Relaxed structures: I41/amd TaBO4(100) on Pm-3m TlBr(110)

2 cells of TaBO4(100) on 3 of TlBr(110), with [001] along [1-10]; the film is strained by +1.9% and −4.4% in the plane and −0.1% along its normal. The learned potential PET-MAD placed the film on the substrate, for up to three pairs of terminations. DFT then relaxed up to 6 Å on each side of the interface, with the rest of the substrate held and the rest of the film rigid, and the same atoms of each slab alone.

The interface (24 B, 21 Br, 96 O, 24 Ta and 21 Tl atoms), relaxed in r2SCAN+rVV10:
186
Lattice="0 5.5893 0 -11.8568 0 0 0 0 50.4" pbc="T T F"
Br -9.898 2.802 6.871
Br -5.946 2.802 6.871
Br -1.994 2.802 6.871
Tl -7.921 5.584 6.866
Tl -3.969 5.584 6.866
Tl -0.016 5.584 6.866
Br -9.891 0.004 9.608
Br -5.939 0.004 9.608
Br -1.987 0.004 9.608
Tl -7.91 2.798 9.617
Tl -3.958 2.798 9.617
Tl -0.005 2.798 9.617
Tl -7.904 0 12.489
Tl -3.952 0 12.489
Tl 0 0 12.489
Br -9.881 2.795 12.489
Br -5.928 2.795 12.489
Br -1.976 2.795 12.489
Br -9.881 0 15.283
Br -5.928 0 15.283
Br -1.976 0 15.283
Tl -7.904 2.795 15.283
Tl -3.952 2.795 15.283
Tl 0 2.795 15.283
Tl -7.904 0 18.078
Tl -3.952 0 18.078
Tl 0 0 18.078
Br -9.881 2.795 18.078
Br -5.928 2.795 18.078
Br -1.976 2.795 18.078
Br -5.92 5.586 20.698
Tl -0.002 2.838 20.762
Br -9.86 5.561 20.806
Br -1.988 5.561 20.784
Tl -7.893 2.791 20.932
Tl -3.959 2.794 20.947
Tl -0.018 0.28 23.548
Tl -7.718 5.536 23.716
Tl -4.08 5.555 23.727
Br -9.669 2.8 24.141
Br -5.896 2.803 24.12
Br -2.156 2.813 24.109
O -2.839 0.33 25.837
O -5.86 5.306 25.785
O -8.88 0.333 25.851
O -11.771 5.223 25.896
B -5.857 0.665 26.837
O -6.922 1.697 26.845
O -4.79 1.698 26.836
O -7.777 3.906 26.759
O -3.938 3.908 26.768
B -11.783 0.644 26.909
O -10.734 1.687 26.928
O -0.97 1.696 26.863
Ta -8.831 2.065 26.929
Ta -2.88 2.065 26.921
Ta -5.857 3.553 26.88
B -8.832 4.953 26.883
B -2.877 4.952 26.871
Ta -11.781 3.539 27.02
O -9.885 3.926 27.003
O -1.825 3.921 26.969
O -5.858 5.332 28.022
O -8.776 0.27 28.066
O -2.913 0.272 28.056
O -11.802 5.359 28.103
O -8.803 2.51 28.902
O -2.898 2.511 28.897
O -11.793 3.099 28.932
O -5.857 3.1 28.88
Ta -8.813 0.702 30.025
Ta -2.895 0.701 30.023
O -10.708 1.155 30.031
O -6.925 1.157 30.022
O -4.784 1.152 30.009
O -1.004 1.161 30.046
B -11.782 2.132 30.047
B -5.852 2.148 30.01
B -8.821 3.471 30.021
B -2.895 3.471 30.02
O -9.892 4.461 30.016
O -7.743 4.454 30.03
O -3.966 4.46 30.015
O -1.819 4.456 30.028
Ta -11.785 4.917 30.049
Ta -5.856 4.912 30.011
O -8.835 2.534 31.139
O -2.907 2.534 31.139
O -11.768 3.081 31.139
O -5.839 3.081 31.139
O -8.81 0.288 32.006
O -2.882 0.288 32.006
O -11.791 5.328 32.006
O -5.863 5.328 32.006
B -11.784 0.682 33.122
B -5.856 0.682 33.122
O -10.706 1.669 33.124
O -6.92 1.672 33.118
O -4.778 1.669 33.124
O -0.992 1.672 33.118
Ta -8.818 2.115 33.123
Ta -2.889 2.115 33.123
Ta -11.785 3.502 33.122
Ta -5.857 3.502 33.122
O -9.896 3.946 33.127
O -7.753 3.945 33.118
O -3.967 3.946 33.127
O -1.825 3.945 33.118
B -8.818 4.935 33.122
B -2.89 4.935 33.122
O -8.803 0.287 34.237
O -2.875 0.287 34.237
O -11.799 5.329 34.238
O -5.871 5.329 34.238
O -8.827 2.534 35.104
O -2.899 2.534 35.104
O -11.775 3.082 35.104
O -5.846 3.082 35.104
Ta -8.821 0.707 36.221
Ta -2.893 0.707 36.221
O -10.717 1.151 36.217
O -6.932 1.151 36.226
O -4.789 1.151 36.217
O -1.003 1.151 36.226
B -11.782 2.14 36.22
B -5.854 2.14 36.22
B -8.82 3.476 36.22
B -2.891 3.476 36.22
O -9.885 4.467 36.216
O -7.742 4.463 36.223
O -3.956 4.467 36.216
O -1.813 4.463 36.223
Ta -11.782 4.909 36.221
Ta -5.854 4.909 36.221
O -8.835 2.534 37.336
O -2.907 2.534 37.336
O -11.768 3.081 37.336
O -5.839 3.081 37.336
O -8.81 0.288 38.202
O -2.882 0.288 38.202
O -11.791 5.328 38.203
O -5.863 5.328 38.203
B -11.786 0.678 39.312
B -5.857 0.678 39.312
O -10.709 1.659 39.311
O -6.928 1.665 39.308
O -4.781 1.659 39.311
O -1 1.665 39.308
Ta -8.82 2.126 39.322
Ta -2.892 2.126 39.322
Ta -11.783 3.49 39.322
Ta -5.854 3.49 39.322
O -9.893 3.957 39.313
O -7.746 3.952 39.308
O -3.964 3.957 39.313
O -1.818 3.952 39.308
B -8.816 4.938 39.312
B -2.888 4.938 39.312
O -8.816 0.304 40.437
O -2.888 0.304 40.437
O -11.788 5.313 40.437
O -5.859 5.313 40.437
O -8.818 2.579 41.279
O -2.889 2.579 41.279
O -11.785 3.035 41.279
O -5.857 3.035 41.279
Ta -8.819 0.802 42.37
Ta -2.89 0.802 42.37
Ta -11.784 4.812 42.371
Ta -5.855 4.812 42.371
O -10.736 1.103 42.582
O -6.902 1.103 42.589
O -4.808 1.103 42.582
O -0.974 1.103 42.589
B -11.783 2.158 42.578
B -5.855 2.158 42.578
B -8.82 3.457 42.579
B -2.891 3.457 42.579
O -9.866 4.514 42.581
O -7.772 4.513 42.588
O -3.938 4.514 42.581
O -1.843 4.513 42.588
O -8.822 2.419 43.516
O -2.893 2.419 43.516
O -11.782 3.198 43.515
O -5.854 3.198 43.515

The strained slab of I41/amd TaBO4(100) alone (24 B, 96 O and 24 Ta atoms), relaxed in r2SCAN+rVV10:
144
Lattice="0 5.5893 0 -11.8568 0 0 0 0 30.72" pbc="T T F"
O -8.82 0.409 6.527
O -2.891 0.41 6.527
O -11.781 5.201 6.528
O -5.853 5.201 6.527
O -6.899 1.723 7.444
O -0.97 1.723 7.444
O -7.774 3.889 7.445
O -1.846 3.889 7.445
B -11.783 0.659 7.466
B -5.855 0.659 7.466
O -10.738 1.721 7.451
O -4.809 1.721 7.451
O -9.863 3.89 7.451
O -3.935 3.89 7.451
B -8.818 4.952 7.466
B -2.89 4.953 7.466
Ta -8.818 2.026 7.655
Ta -2.89 2.026 7.655
Ta -11.783 3.585 7.656
Ta -5.854 3.585 7.655
O -8.814 0.233 8.75
O -2.885 0.233 8.751
O -11.787 5.379 8.75
O -5.858 5.379 8.75
O -8.818 2.506 9.592
O -2.889 2.506 9.593
O -11.783 3.105 9.593
O -5.855 3.105 9.592
Ta -8.818 0.691 10.713
Ta -2.889 0.691 10.713
O -10.707 1.156 10.713
O -6.93 1.162 10.722
O -4.779 1.155 10.714
O -1.002 1.162 10.722
B -11.78 2.142 10.721
B -5.851 2.142 10.721
B -8.821 3.469 10.721
B -2.893 3.47 10.721
O -7.742 4.449 10.723
O -1.813 4.449 10.723
O -9.893 4.456 10.714
O -3.965 4.456 10.714
Ta -11.783 4.921 10.713
Ta -5.855 4.921 10.713
O -8.834 2.532 11.828
O -2.906 2.532 11.828
O -11.767 3.079 11.828
O -5.838 3.079 11.828
O -8.809 0.285 12.695
O -2.881 0.285 12.695
O -11.79 5.326 12.695
O -5.862 5.326 12.695
B -11.783 0.679 13.811
B -5.855 0.679 13.811
O -10.705 1.666 13.814
O -6.919 1.67 13.807
O -4.777 1.666 13.814
O -0.991 1.67 13.807
Ta -8.817 2.112 13.812
Ta -2.889 2.112 13.812
Ta -11.784 3.499 13.811
Ta -5.856 3.499 13.811
O -9.895 3.944 13.816
O -7.752 3.943 13.807
O -3.966 3.944 13.816
O -1.824 3.943 13.807
B -8.817 4.933 13.811
B -2.889 4.933 13.811
O -8.802 0.284 14.926
O -2.874 0.284 14.926
O -11.799 5.327 14.927
O -5.87 5.327 14.927
O -8.826 2.531 15.793
O -2.898 2.531 15.793
O -11.774 3.08 15.793
O -5.845 3.08 15.793
Ta -8.82 0.705 16.91
Ta -2.892 0.705 16.91
O -10.716 1.148 16.906
O -6.931 1.149 16.915
O -4.788 1.148 16.906
O -1.002 1.149 16.915
B -11.781 2.138 16.909
B -5.853 2.138 16.909
B -8.819 3.474 16.909
B -2.89 3.474 16.909
O -9.884 4.465 16.905
O -7.741 4.461 16.912
O -3.955 4.465 16.905
O -1.812 4.461 16.912
Ta -11.781 4.907 16.91
Ta -5.853 4.907 16.91
O -8.834 2.532 18.025
O -2.906 2.532 18.025
O -11.767 3.079 18.024
O -5.838 3.079 18.024
O -8.809 0.285 18.891
O -2.881 0.285 18.891
O -11.79 5.326 18.892
O -5.862 5.326 18.892
B -11.785 0.676 20.001
B -5.856 0.676 20.001
O -10.709 1.657 20
O -6.927 1.663 19.997
O -4.78 1.657 20
O -0.999 1.663 19.997
Ta -8.819 2.124 20.012
Ta -2.891 2.124 20.012
Ta -11.782 3.487 20.011
Ta -5.853 3.487 20.011
O -7.745 3.95 19.997
O -1.817 3.95 19.997
O -9.892 3.954 20.002
O -3.963 3.954 20.002
B -8.815 4.936 20.001
B -2.887 4.936 20.001
O -8.815 0.302 21.126
O -2.887 0.302 21.126
O -11.787 5.311 21.126
O -5.858 5.311 21.126
O -8.817 2.577 21.968
O -2.888 2.577 21.968
O -11.784 3.033 21.968
O -5.856 3.033 21.968
Ta -8.818 0.8 23.059
Ta -2.889 0.8 23.059
Ta -11.783 4.81 23.06
Ta -5.854 4.81 23.06
O -10.735 1.1 23.271
O -6.901 1.1 23.278
O -4.806 1.1 23.271
O -0.973 1.1 23.278
B -11.782 2.156 23.267
B -5.854 2.156 23.267
B -8.819 3.455 23.268
B -2.89 3.455 23.268
O -9.865 4.512 23.27
O -7.771 4.511 23.277
O -3.937 4.512 23.27
O -1.842 4.511 23.277
O -8.821 2.417 24.205
O -2.893 2.417 24.205
O -11.781 3.195 24.204
O -5.853 3.195 24.204
